Relaxed structures: In0.3125Ga0.6875N/In0.1875Ga0.8125N on In0.3125Ga0.6875N(0001)

Each layer is strained to the substrate's lattice, and an alloy is one quasirandom cell.

A superlattice of the two layers (Ga37In11N48), relaxed in r2SCAN:
96
Lattice="6.59 0 0 -3.295 5.7071 0 0 0 31.8199" pbc="T T T"
N 0.107 1.965 0.689
N 3.201 1.959 0.684
N 1.651 4.638 0.698
N -1.642 4.75 0.748
In 4.941 0.947 1.341
Ga 1.667 0.953 1.338
Ga 0.016 3.815 1.356
Ga 3.287 3.794 1.363
N 1.747 0.894 3.297
N 0.005 3.912 3.318
N 3.293 3.8 3.358
N 4.851 0.892 3.464
In 0.024 1.904 4.033
Ga 3.284 1.892 4.003
Ga 1.641 4.747 4.023
Ga -1.64 4.761 3.973
N 3.28 1.898 5.969
N 1.647 4.747 6.002
N -1.657 4.758 5.961
N -0.002 1.888 6.167
Ga 1.673 0.941 6.644
Ga 4.905 0.949 6.642
Ga -0.013 3.819 6.615
Ga 3.297 3.783 6.592
N 3.306 3.691 8.54
N -0.017 3.83 8.522
N 1.754 0.989 8.585
N 4.83 1.004 8.608
In 0.011 1.913 9.319
Ga 3.276 1.919 9.292
In 1.66 4.734 9.336
In -1.664 4.75 9.384
N 3.192 1.981 11.301
N 0.099 1.968 11.493
N 1.659 4.641 11.485
N -1.657 4.752 11.55
Ga 1.676 0.972 12.076
In 4.905 0.968 12.078
Ga 0.014 3.818 12.124
Ga 3.282 3.784 12.133
N 1.759 0.912 14.036
N 3.297 3.794 14.145
N 0.007 3.91 14.069
N 4.855 0.908 14.201
Ga -1.613 4.78 14.715
In 0.03 1.909 14.791
Ga 3.288 1.875 14.781
Ga 1.621 4.764 14.761
N 3.28 1.788 16.736
N -1.548 4.821 16.693
N 1.544 4.804 16.723
N 0 1.901 16.938
Ga 1.666 0.935 17.441
Ga 4.913 0.935 17.421
Ga -0.007 3.832 17.421
In 3.3 3.81 17.386
N 1.655 0.941 19.413
N 4.926 0.944 19.401
N -0.007 3.817 19.391
N 3.293 3.801 19.525
Ga -0.006 1.905 19.992
Ga -1.642 4.753 20.044
Ga 1.635 4.755 20.035
Ga 3.293 1.895 20.059
N -0.002 1.91 21.971
N 3.294 1.905 22.022
N -1.644 4.748 21.991
N 1.641 4.748 21.984
Ga 1.638 0.935 22.575
Ga 4.949 0.933 22.575
Ga 0 3.816 22.601
Ga 3.292 3.826 22.612
N 1.634 0.844 24.499
N 4.957 0.841 24.499
N 0.003 3.906 24.56
N 3.294 3.919 24.596
In 3.297 1.882 25.244
Ga -1.627 4.777 25.215
Ga 1.63 4.778 25.224
In -0.001 1.903 25.288
N -1.54 4.822 27.197
N 1.548 4.824 27.211
N 3.301 1.789 27.386
N 0.002 1.902 27.446
Ga 0 3.84 27.931
In 3.303 3.839 27.919
Ga 1.663 0.927 27.976
Ga 4.935 0.931 27.997
N 1.652 0.928 29.942
N -0.001 3.821 29.913
N 4.948 0.937 29.98
N 3.309 3.814 30.051
Ga 0.025 1.916 30.537
Ga 3.279 1.904 30.562
Ga 1.646 4.731 30.582
Ga -1.634 4.754 30.603
